Relaxed point defects in MgCd3S4 (P-43m)

Each is one defect in a periodic cell, named by the atoms that it adds and removes. Nearby atoms may have rearranged, and its site needn't be the most stable one. Unless it was free, the lattice is the bulk crystal's, which may come from another functional.

In in place of one Cd atom (Cd17InMg6S24, charge +1), loosely relaxed in r2SCAN+rVV10:
48
Lattice="-5.7987 -5.7987 5.7987 -5.7987 5.7987 5.7987 -5.7987 0 -11.5974" pbc="T T T"
S -7.183 1.458 -7.259
S -10.185 -1.412 -7.208
Cd -8.675 -2.879 -5.818
Mg -11.586 -0.004 -5.803
Mg -5.778 0.004 -5.795
Cd -8.722 2.921 -5.782
S -7.199 -1.404 -4.4
S -10.185 1.399 -4.391
S -4.401 1.423 -4.384
S -13 4.386 -4.384
S -10.214 -4.342 -4.339
S -12.982 -1.463 -4.341
In -11.598 -2.899 -2.9
Cd -8.671 0.013 -2.92
Cd -2.899 0.004 -2.901
Cd -11.597 2.891 -2.899
Cd -5.802 2.903 -2.877
S -10.22 -1.459 -1.458
S -4.387 -1.402 -1.412
S -13.013 1.398 -1.41
S -7.222 1.405 -1.405
S -10.198 4.388 -1.411
Cd -8.677 -2.931 0.018
Mg -11.615 -0.002 0.008
Mg -5.8 -0.001 -0.002
Mg -0.025 0.005 0.001
Cd -8.7 2.901 0.01
S -13.015 -1.412 1.412
S -7.219 -1.407 1.398
S -10.188 1.391 1.395
S -4.402 1.418 1.423
S -7.213 4.393 1.412
Cd -5.797 -2.895 2.876
Cd -14.478 -0.021 2.937
Cd -8.699 -0.004 2.899
Cd -2.921 -0.023 2.865
Cd -11.571 2.901 2.889
Cd -5.824 2.901 2.911
S -7.197 -4.376 4.384
S -10.183 -1.405 4.401
S -12.997 1.419 4.377
S -7.21 1.392 4.405
S -4.402 4.398 4.402
Cd -8.726 -2.935 5.775
Mg -11.601 0.001 5.804
Cd -8.697 2.905 5.786
S -10.176 1.408 7.201
Cd -8.729 0.013 8.715
